Relaxed point defects in Y3BiO6 (R-3)

Each is one defect in a periodic cell, named by the atoms that it adds and removes. Nearby atoms may have rearranged, and its site needn't be the most stable one. Unless it was free, the lattice is the bulk crystal's, which may come from another functional.

One interstitial Co atom (Bi6CoO36Y18, charge +3, atomic moments summing to 3.8 μB), relaxed in r2SCAN:
61
Lattice="4.8427 -8.3878 0 -4.8427 -8.3878 0 0 0 -11.4816" pbc="T T T"
O -1.188 -12.823 -10.694
O 1.752 -11.396 -10.67
O -0.925 -9.25 -10.666
Y 1.429 -3.83 -10.186
Y 0.876 -7.774 -10.084
O 3.125 -8.138 -10.046
Y -2.411 -5.222 -10.043
O -3.775 -6.985 -9.852
O 0.696 -1.577 -9.732
Bi -0.11 -11.22 -9.492
O -0.696 -3.9 -9.359
Y 3.15 -10.247 -9.302
O 1.679 -5.857 -9.293
Y -0.942 -14.576 -9.059
Y -2.406 -8.514 -9.129
O -1.025 -6.835 -9.081
O 1.237 -9.47 -8.465
O 0.796 -13.022 -8.447
O -2.528 -11.42 -8.14
Co 0.739 -2.086 -7.904
Bi 0.071 -5.472 -7.599
O -0.886 -1.823 -7.096
O -3.056 -8.941 -7.017
O -0.856 -14.9 -6.846
Y 0.922 -13.383 -6.261
Y 1.414 -9.249 -6.28
O 0.65 -7.132 -6.176
O -1.694 -5.394 -6.108
Y -2.323 -10.974 -5.882
O 1.055 -4.289 -5.75
O 1.76 -11.37 -5.562
Bi 4.814 -8.343 -5.65
O -0.64 -9.541 -5.479
O -0.962 -12.612 -5.226
Y -1.42 -7.467 -5.22
Y 2.401 -5.962 -5.159
Y -0.924 -3.403 -5.153
O -3.612 -6.799 -4.664
O 2.745 -8.268 -4.591
O 0.802 -1.832 -4.551
Bi 0.152 -11.149 -3.782
O -1.179 -7.28 -3.072
O 2.119 -5.878 -2.967
O -0.922 -3.664 -2.999
O -1.657 -10.961 -2.393
Y -3.321 -6.499 -2.422
Y 0.907 -2.22 -2.386
O 0.681 -12.784 -2.34
Y 2.465 -8.092 -2.334
O 1.081 -9.849 -2.131
Bi 0.018 -5.607 -1.931
O -3.122 -8.625 -1.618
O -0.581 -15.219 -1.492
Y -1.429 -13.074 -1.464
Y 2.376 -11.542 -1.38
O 3.8 -9.764 -1.42
Y -0.908 -8.979 -1.413
O 1.265 -3.913 -0.865
O 0.809 -7.463 -0.791
O -2.072 -5.394 -0.753
Bi -4.774 -8.36 -0.032

One interstitial Co atom (Bi6CoO36Y18, charge +1, atomic moments summing to 2 μB), loosely relaxed in r2SCAN:
61
Lattice="4.8427 -8.3878 0 -4.8427 -8.3878 0 0 0 -11.4816" pbc="T T T"
Bi -4.807 -8.385 -11.472
O -1.209 -12.868 -10.709
O 1.79 -11.408 -10.715
O -0.924 -9.304 -10.669
Y 1.426 -3.751 -10.198
Y 0.853 -7.797 -10.076
Y -2.444 -5.319 -10.093
O 3.099 -8.142 -10.006
O -3.82 -7.078 -9.795
O 0.601 -1.633 -9.816
Bi -0.072 -11.213 -9.523
O -0.728 -4.025 -9.528
Y 3.216 -10.298 -9.261
O -1.069 -6.931 -9.165
O 1.657 -5.825 -9.236
Y -0.948 -14.572 -9.067
Y -2.477 -8.702 -8.996
O 1.203 -9.477 -8.472
O 0.853 -13.063 -8.449
O -2.35 -11.037 -8.263
Co 0.619 -2.567 -7.763
Bi -0.021 -5.507 -7.691
O -1.101 -1.95 -7.076
O -0.856 -14.855 -6.878
O -2.639 -8.504 -6.788
Y 0.936 -13.383 -6.259
Y 1.512 -9.254 -6.281
O 0.695 -7.108 -6.217
Y -2.266 -10.8 -5.999
O -1.682 -5.34 -6.013
O 1.084 -4.163 -6.002
Bi -4.757 -8.357 -5.782
O 1.74 -11.376 -5.476
O -0.983 -12.549 -5.333
O -0.501 -9.524 -5.348
Y 2.406 -5.9 -5.256
Y -1.386 -7.439 -5.24
Y -0.905 -3.367 -5.201
O 2.813 -8.215 -4.642
O -3.677 -6.77 -4.647
O 0.87 -1.797 -4.557
Bi 0.125 -11.17 -3.798
O -1.198 -7.278 -3.036
O 2.079 -5.837 -3.047
O -0.884 -3.679 -3.015
Y 2.482 -8.08 -2.407
Y -3.364 -6.527 -2.432
Y 0.914 -2.212 -2.396
O 0.67 -12.806 -2.277
O -1.666 -10.956 -2.336
O 1.089 -9.841 -2.187
Bi -0.002 -5.615 -1.929
O -3.126 -8.635 -1.593
O -0.628 -15.218 -1.544
Y -1.447 -13.093 -1.466
O 3.792 -9.765 -1.476
Y 2.378 -11.544 -1.393
Y -0.91 -8.987 -1.411
O 1.259 -3.903 -0.863
O 0.831 -7.484 -0.795
O -2.091 -5.434 -0.794

One interstitial Co atom (Bi6CoO36Y18, charge -1, atomic moments summing to 1.9 μB), loosely relaxed in r2SCAN:
61
Lattice="4.8427 -8.3878 0 -4.8427 -8.3878 0 0 0 -11.4816" pbc="T T T"
Bi -4.818 -8.362 -11.452
O -1.189 -12.888 -10.709
O 2.024 -11.453 -10.73
O -0.815 -9.321 -10.711
Y 0.923 -7.825 -10.079
Y -2.376 -5.305 -10.089
Y 1.495 -3.73 -10.1
O 0.683 -1.633 -9.991
O 3.137 -8.176 -9.939
O -3.761 -7.053 -9.865
Bi 0.003 -11.231 -9.572
O -0.631 -4.032 -9.362
O -1.028 -6.964 -9.258
O 1.716 -5.852 -9.264
Y 3.365 -10.335 -9.196
Y -2.425 -8.748 -9.127
Y -0.902 -14.602 -9.021
O 0.897 -13.092 -8.453
O -2.066 -11.032 -8.459
O 1.224 -9.509 -8.501
Bi 0.007 -5.573 -7.705
O 3.61 -10.215 -7.005
O -2.728 -8.552 -6.955
Co 0.275 -0.701 -7.03
O -0.96 -14.715 -6.868
Y -2.371 -10.873 -6.251
Y 1.502 -9.299 -6.307
Y 0.877 -13.441 -6.247
O 0.634 -7.181 -6.2
O -1.676 -5.348 -6.134
O 1.067 -4.273 -6.083
O -0.623 -9.597 -5.499
O 1.702 -11.43 -5.434
O -1.043 -12.516 -5.296
Y -1.449 -7.492 -5.318
Y 2.36 -5.925 -5.285
Y -0.898 -3.402 -5.277
Bi 4.808 -8.372 -4.644
O 2.5 -8.251 -4.553
O -3.499 -6.545 -4.594
O 1.002 -2.066 -4.512
Bi 0.029 -11.142 -3.849
O -1.187 -7.345 -3.094
O -0.887 -3.682 -3.065
O 2.103 -5.816 -3.042
Y -3.362 -6.514 -2.379
O 0.651 -12.778 -2.311
Y 2.489 -8.083 -2.334
Y 0.926 -2.219 -2.324
O -1.669 -10.944 -2.225
O 1.094 -9.842 -2.148
Bi 0.018 -5.614 -1.982
O -0.639 -15.139 -1.479
O -3.074 -8.628 -1.467
Y -1.45 -13.076 -1.433
Y 2.377 -11.544 -1.429
O 3.789 -9.8 -1.426
Y -0.873 -8.973 -1.411
O 0.858 -7.438 -0.788
O -2.055 -5.441 -0.805
O 1.215 -3.956 -0.812

One interstitial Co atom (Bi6CoO36Y18, charge -3, atomic moments summing to 1.9 μB), loosely relaxed in r2SCAN:
61
Lattice="4.8427 -8.3878 0 -4.8427 -8.3878 0 0 0 -11.4816" pbc="T T T"
O -0.725 -9.37 -10.783
O -1.287 -12.942 -10.7
O 2.044 -11.347 -10.748
Y -2.374 -5.258 -10.169
Y 0.933 -7.837 -10.098
Y 1.442 -3.718 -10.083
O -3.812 -7.006 -9.999
O 0.64 -1.599 -9.989
O 3.117 -8.126 -9.81
Bi 0.034 -11.216 -9.58
O -1.036 -6.946 -9.559
O -0.65 -3.999 -9.422
Y -2.404 -8.729 -9.328
Y -0.914 -14.551 -9.093
Y 3.395 -10.315 -9.079
O 1.619 -5.82 -9.111
O -2.093 -10.973 -8.592
O 0.938 -13.089 -8.477
O 1.18 -9.556 -8.496
Bi -0.137 -5.623 -7.698
O -2.426 -8.527 -7.169
O -0.81 -14.993 -6.984
Co -4.178 -7.834 -7.043
O 3.52 -10.417 -6.948
O 0.652 -7.231 -6.452
Y -2.409 -10.826 -6.388
O 1.03 -4.342 -6.317
Y 0.907 -13.464 -6.217
Y 1.581 -9.37 -6.244
O -1.078 -12.438 -5.863
O -1.735 -5.465 -5.755
O -0.577 -9.682 -5.388
Y 2.526 -5.95 -5.351
Y -1.301 -7.601 -5.258
O 1.702 -11.45 -5.218
Y -0.852 -3.414 -5.232
Bi -4.393 -8.423 -4.58
O 2.243 -8.064 -4.628
O 1.098 -2.365 -4.559
O 0.208 -14.347 -4.29
Bi -0.084 -11.34 -3.897
O -1.224 -7.25 -3.072
O 2.075 -5.647 -3.125
O -0.857 -3.715 -2.992
O 1.015 -9.885 -2.458
Y 2.489 -8.071 -2.537
Y -3.496 -6.433 -2.41
Y 0.93 -2.19 -2.365
O -1.714 -10.879 -2.166
O 0.599 -12.696 -2.024
Bi 0.006 -5.58 -1.987
O 3.737 -9.754 -1.57
O -0.711 -15.143 -1.507
Y 2.354 -11.494 -1.451
Y -0.867 -8.951 -1.479
Y -1.511 -13.055 -1.42
O -3.079 -8.547 -1.283
O -2.051 -5.365 -0.857
O 0.959 -7.551 -0.835
O 1.178 -3.889 -0.794
Bi 4.75 -8.369 -0.008

One interstitial Co atom (Bi6CoO36Y18, charge -2, atomic moments summing to 2.7 μB), loosely relaxed in r2SCAN:
61
Lattice="4.8427 -8.3878 0 -4.8427 -8.3878 0 0 0 -11.4816" pbc="T T T"
O -0.734 -9.37 -10.803
O -1.297 -12.905 -10.704
O 2.085 -11.351 -10.734
Y -2.361 -5.264 -10.155
Y 0.936 -7.844 -10.126
Y 1.434 -3.727 -10.074
O -3.802 -7.016 -10.025
O 0.637 -1.615 -9.963
O 3.123 -8.138 -9.833
Bi 0.036 -11.213 -9.595
O -1.028 -6.956 -9.534
Y -2.393 -8.737 -9.335
O -0.649 -4.023 -9.307
Y -0.908 -14.541 -9.135
Y 3.393 -10.309 -9.053
O 1.642 -5.841 -9.126
O -2.078 -10.978 -8.591
O 0.927 -13.089 -8.502
O 1.177 -9.534 -8.472
Bi -0.091 -5.66 -7.687
O -2.44 -8.549 -7.16
O -0.793 -14.975 -7.02
Co -4.188 -7.84 -7.025
O 3.548 -10.345 -6.914
Y -2.416 -10.847 -6.393
O 1.035 -4.333 -6.312
Y 0.906 -13.43 -6.249
Y 1.589 -9.355 -6.232
O 0.696 -7.213 -6.246
O -1.082 -12.446 -5.836
O -1.74 -5.45 -5.834
O -0.589 -9.682 -5.368
Y -1.321 -7.594 -5.303
Y 2.548 -5.938 -5.344
Y -0.861 -3.421 -5.257
O 1.702 -11.444 -5.249
Bi -4.532 -8.403 -4.613
O 2.559 -8.125 -4.649
O 1.068 -2.292 -4.573
O 0.308 -14.374 -4.301
Bi -0.08 -11.344 -3.889
O -1.31 -7.258 -3.11
O 2.076 -5.709 -3.139
O -0.873 -3.697 -3.017
O 0.998 -9.86 -2.479
Y 2.469 -8.057 -2.496
Y -3.504 -6.416 -2.361
Y 0.904 -2.201 -2.365
O -1.737 -10.898 -2.19
O 0.584 -12.692 -1.99
Bi -0.03 -5.575 -2.011
O 3.718 -9.741 -1.585
O -0.73 -15.148 -1.468
Y -0.898 -8.952 -1.496
Y -1.534 -13.057 -1.416
Y 2.345 -11.481 -1.449
O -3.103 -8.575 -1.337
O 0.912 -7.525 -0.856
O -2.03 -5.353 -0.85
O 1.138 -3.923 -0.794
Bi 4.756 -8.404 -0.006

One interstitial Co atom (Bi6CoO36Y18, atomic moments summing to 1 μB), loosely relaxed in r2SCAN:
61
Lattice="4.8427 -8.3878 0 -4.8427 -8.3878 0 0 0 -11.4816" pbc="T T T"
Bi -4.812 -8.395 -11.472
O 2.034 -11.437 -10.753
O -1.187 -12.928 -10.676
O -0.846 -9.322 -10.719
Y 0.925 -7.815 -10.074
Y -2.388 -5.293 -10.101
O 3.147 -8.171 -9.975
Y 1.492 -3.72 -10.044
O -3.773 -7.058 -9.918
O 0.656 -1.595 -9.804
Bi -0.014 -11.24 -9.588
O -0.647 -4.026 -9.358
O -1.028 -6.944 -9.27
Y 3.324 -10.34 -9.196
O 1.741 -5.852 -9.188
Y -2.396 -8.725 -9.125
Y -0.886 -14.639 -8.977
O 1.211 -9.502 -8.51
O 0.868 -13.115 -8.441
O -2.028 -11.011 -8.437
Bi -0.01 -5.562 -7.691
Co 0.293 -0.742 -7.123
O 3.612 -10.161 -6.982
O -2.78 -8.534 -6.94
O -0.873 -14.872 -6.746
Y 1.466 -9.297 -6.311
Y 0.906 -13.424 -6.235
Y -2.375 -10.869 -6.238
O 0.634 -7.168 -6.199
O -1.676 -5.336 -6.11
O 1.059 -4.256 -6.071
O -0.645 -9.584 -5.48
O -1.051 -12.523 -5.354
O 1.706 -11.416 -5.429
Y -1.427 -7.476 -5.283
Y 2.347 -5.911 -5.264
Y -0.905 -3.396 -5.253
Bi 4.787 -8.32 -4.851
O 2.511 -8.264 -4.585
O -3.472 -6.574 -4.601
O 0.954 -2.002 -4.519
Bi 0.015 -11.159 -3.845
O -1.141 -7.301 -3.072
O -0.861 -3.729 -3.056
O 2.105 -5.807 -3.029
Y 2.448 -8.079 -2.354
Y -3.327 -6.489 -2.38
O 0.651 -12.779 -2.302
Y 0.943 -2.264 -2.338
O -1.663 -10.972 -2.224
O 1.07 -9.849 -2.183
Bi 0.028 -5.61 -1.929
O 3.797 -9.766 -1.568
O -3.105 -8.632 -1.587
O -0.613 -15.199 -1.511
Y -1.438 -13.095 -1.399
Y 2.382 -11.531 -1.447
Y -0.885 -8.981 -1.421
O 0.871 -7.476 -0.781
O -2.062 -5.433 -0.809
O 1.236 -3.921 -0.756

One interstitial Co atom (Bi6CoO36Y18, charge +2, atomic moments summing to 2.9 μB), loosely relaxed in r2SCAN:
61
Lattice="4.8427 -8.3878 0 -4.8427 -8.3878 0 0 0 -11.4816" pbc="T T T"
O -1.196 -12.827 -10.687
O 1.887 -11.409 -10.679
O -0.921 -9.349 -10.691
Y 1.475 -3.768 -10.191
Y 0.847 -7.79 -10.14
Y -2.42 -5.289 -10.05
O 3.092 -8.129 -10.049
O -3.822 -7.038 -9.886
O 0.552 -1.637 -9.685
Bi -0.074 -11.2 -9.519
O -1.096 -6.934 -9.302
O 1.66 -5.823 -9.294
Y 3.145 -10.214 -9.218
Y -0.939 -14.577 -9.084
O -0.643 -3.944 -9.12
Y -2.484 -8.684 -9.047
O 0.838 -13.084 -8.451
O 1.175 -9.387 -8.426
O -2.33 -11.027 -8.328
Co 0.53 -2.663 -7.851
Bi -0.024 -5.698 -7.666
O -1.032 -1.793 -7.055
O -0.855 -14.91 -6.881
O -2.674 -8.576 -6.824
Y 0.929 -13.386 -6.27
O 0.983 -4.042 -6.349
Y 1.483 -9.229 -6.226
Y -2.212 -10.803 -6.054
O 0.689 -7.11 -5.982
O -1.678 -5.353 -6.049
Bi -4.774 -8.339 -5.726
O 1.75 -11.364 -5.528
O -1.023 -12.552 -5.384
O -0.531 -9.537 -5.29
Y -1.43 -7.452 -5.186
Y 2.444 -5.936 -5.238
Y -0.934 -3.379 -5.213
O 2.848 -8.194 -4.621
O -3.656 -6.712 -4.605
O 0.912 -1.9 -4.624
Bi 0.113 -11.215 -3.782
O 2.136 -5.826 -3.051
O -1.222 -7.271 -3.009
O -0.887 -3.704 -3.046
O -1.658 -10.976 -2.351
Y 2.482 -8.091 -2.39
Y -3.355 -6.512 -2.387
Y 0.918 -2.233 -2.443
O 0.666 -12.809 -2.207
O 1.075 -9.854 -2.233
Bi -0.002 -5.616 -1.941
O -3.134 -8.653 -1.62
O -0.625 -15.237 -1.465
O 3.798 -9.766 -1.536
Y -1.451 -13.095 -1.442
Y 2.392 -11.529 -1.399
Y -0.914 -8.996 -1.43
O 0.826 -7.497 -0.835
O -2.023 -5.382 -0.758
O 1.233 -3.89 -0.85
Bi -4.805 -8.429 -0.021
